Relaxed surfaces of Mg2V2O7 (P21/c)

Miller indices refer to the conventional cell with roughly a = 6.6 Å, b = 8.4 Å, c = 9.5 Å, beta = 100.6°. A slab's termination, or an adsorbate's site, needn't be the most stable one. Unless it was free, the lattice is the bulk crystal's, which may come from another functional.

A (010) slab with H2O added as an adsorbate (H2Mg8O29V8), relaxed in r2SCAN with the first 11 atoms held:
47
Lattice="6.6024 0 0 1.7571 9.2926 0 0 0 24.9987" pbc="T T F"
O 2.647 3.429 5.677
V 2.974 3.481 7.223
O 4.678 3.602 7.563
O 2.825 1.759 7.987
O 6.089 6.414 8.003
O 7.027 8.983 7.994
O 1.836 4.479 8.072
Mg 6.38 4.418 8.151
Mg 4.927 1.616 8.284
O 6.775 2.315 8.539
V 6.794 7.613 8.901
V 1.595 1.816 9.299
O 1.657 7.015 9.597
O 1.364 0.337 10.099
Mg 1.922 5.001 10.099
Mg 3.518 7.593 10.135
O 4.638 1.469 10.237
O 6.492 4.651 10.191
O 3.899 5.544 10.162
O 5.564 8.143 10.216
O 2.112 2.963 10.442
V 5.135 4.934 11.168
V 4.242 0.282 11.292
O 2.99 7.625 12.065
O 4.682 3.511 12.248
O 5.522 6.121 12.231
Mg 1.023 0.36 12.333
O 2.999 0.879 12.293
O 2.207 5.02 12.329
O 7.356 9.29 12.283
Mg 2.604 2.965 12.456
O 0.677 2.35 12.804
V 2.462 6.455 13.175
V 5.875 2.961 13.55
O 7.654 6.965 13.956
Mg 5.806 6.255 14.176
Mg 7.267 9.051 14.309
O 2.726 9.145 14.392
O 5.195 1.758 14.508
O 2.86 3.024 14.511
O 6.204 4.317 14.455
O 3.708 6.402 14.475
H 3.589 2.465 14.85
O 5.553 8.26 14.914
H 2.101 2.947 15.096
V 3.849 8.122 15.23
O 3.519 8.083 16.781

A (010) slab with NH3 added as an adsorbate (H3Mg8NO28V8), relaxed in r2SCAN with the first 11 atoms held:
48
Lattice="6.6024 0 0 1.7571 9.2926 0 0 0 24.9987" pbc="T T F"
O 2.647 3.429 5.677
V 2.974 3.481 7.223
O 4.678 3.602 7.563
O 2.825 1.759 7.987
O 6.089 6.414 8.003
O 7.027 8.983 7.994
O 1.836 4.479 8.072
Mg 6.38 4.418 8.151
Mg 4.927 1.616 8.284
O 6.775 2.315 8.539
V 6.794 7.613 8.901
V 1.596 1.812 9.291
O 1.667 7.027 9.591
O 1.386 0.342 10.109
Mg 1.928 5.023 10.087
O 4.633 1.465 10.227
O 6.504 4.696 10.226
O 3.898 5.557 10.241
Mg 3.521 7.591 10.173
O 5.573 8.127 10.23
O 2.123 2.989 10.401
V 5.154 4.951 11.239
V 4.261 0.275 11.287
O 2.988 7.612 12.1
O 5.632 0.001 12.252
O 3.032 0.882 12.304
Mg 2.652 2.935 12.319
O 4.698 3.478 12.251
Mg 1.056 0.352 12.377
O 2.257 4.971 12.447
O 5.519 6.079 12.367
O 0.791 2.329 12.844
V 2.461 6.454 13.231
V 5.925 2.91 13.545
O 7.641 6.97 13.984
Mg 7.241 9.054 14.272
Mg 5.828 6.205 14.416
O 2.684 9.146 14.419
O 5.211 1.738 14.474
O 6.216 4.245 14.465
O 3.681 6.431 14.551
O 5.497 8.38 14.86
V 3.841 8.169 15.248
N 6.018 6.085 16.602
O 3.582 8.121 16.831
H 5.856 5.125 16.886
H 6.956 6.32 16.91
H 5.378 6.677 17.124

A (010) slab with NH3 added as an adsorbate (H3Mg8NO28V8), relaxed in r2SCAN with the first 11 atoms held:
48
Lattice="6.6024 0 0 1.7571 9.2926 0 0 0 24.9987" pbc="T T F"
O 2.647 3.429 5.677
V 2.974 3.481 7.223
O 4.678 3.602 7.563
O 2.825 1.759 7.987
O 6.089 6.414 8.003
O 7.027 8.983 7.994
O 1.836 4.479 8.072
Mg 6.38 4.418 8.151
Mg 4.927 1.616 8.284
O 6.775 2.315 8.539
V 6.794 7.613 8.901
V 1.597 1.818 9.302
O 1.658 7.014 9.595
O 1.369 0.337 10.101
Mg 1.923 4.997 10.093
Mg 3.523 7.592 10.116
O 4.632 1.468 10.239
O 6.491 4.643 10.187
O 3.9 5.54 10.153
O 5.562 8.143 10.213
O 2.112 2.96 10.448
V 5.132 4.924 11.16
V 4.234 0.282 11.294
O 3 7.635 12.048
O 4.674 3.507 12.244
O 5.522 6.113 12.222
Mg 1.022 0.366 12.32
O 3.001 0.882 12.31
O 2.19 5.039 12.299
O 7.354 9.278 12.274
Mg 2.601 2.974 12.494
O 0.674 2.34 12.802
V 2.456 6.466 13.145
V 5.86 2.932 13.549
O 7.651 6.956 13.941
Mg 5.813 6.229 14.159
Mg 7.26 9.025 14.298
O 2.728 9.103 14.388
O 5.217 1.722 14.493
O 6.171 4.293 14.476
O 3.698 6.355 14.457
N 2.763 3.237 14.659
O 5.547 8.217 14.915
H 1.829 3.34 15.048
H 3.29 4.043 14.984
H 3.201 2.428 15.088
V 3.843 8.077 15.228
O 3.506 8.019 16.777

A (010) slab with NH3 added as an adsorbate (H3Mg8NO28V8), relaxed in r2SCAN with the first 11 atoms held:
48
Lattice="6.6024 0 0 1.7571 9.2926 0 0 0 24.9987" pbc="T T F"
O 2.647 3.429 5.677
V 2.974 3.481 7.223
O 4.678 3.602 7.563
O 2.825 1.759 7.987
O 6.089 6.414 8.003
O 7.027 8.983 7.994
O 1.836 4.479 8.072
Mg 6.38 4.418 8.151
Mg 4.927 1.616 8.284
O 6.775 2.315 8.539
V 6.794 7.613 8.901
V 1.596 1.819 9.301
O 1.658 7.014 9.595
O 1.368 0.337 10.1
Mg 1.923 4.997 10.093
Mg 3.522 7.593 10.119
O 4.633 1.468 10.239
O 6.492 4.643 10.186
O 3.901 5.542 10.152
O 5.561 8.145 10.213
O 2.112 2.96 10.448
V 5.133 4.926 11.159
V 4.233 0.283 11.294
O 2.999 7.637 12.052
O 4.671 3.508 12.239
O 5.522 6.115 12.221
Mg 1.019 0.368 12.322
O 2.999 0.885 12.309
O 2.19 5.039 12.298
O 7.352 9.277 12.274
Mg 2.604 2.974 12.488
O 0.67 2.343 12.804
V 2.454 6.465 13.146
V 5.855 2.937 13.548
O 7.649 6.957 13.944
Mg 5.809 6.235 14.158
Mg 7.256 9.031 14.3
O 2.725 9.112 14.39
O 5.204 1.728 14.485
O 6.16 4.3 14.478
O 3.694 6.358 14.459
N 2.724 3.239 14.657
O 5.543 8.223 14.912
H 1.799 3.492 14.996
H 3.358 3.953 15.004
H 3 2.379 15.12
V 3.839 8.081 15.225
O 3.504 8.027 16.775
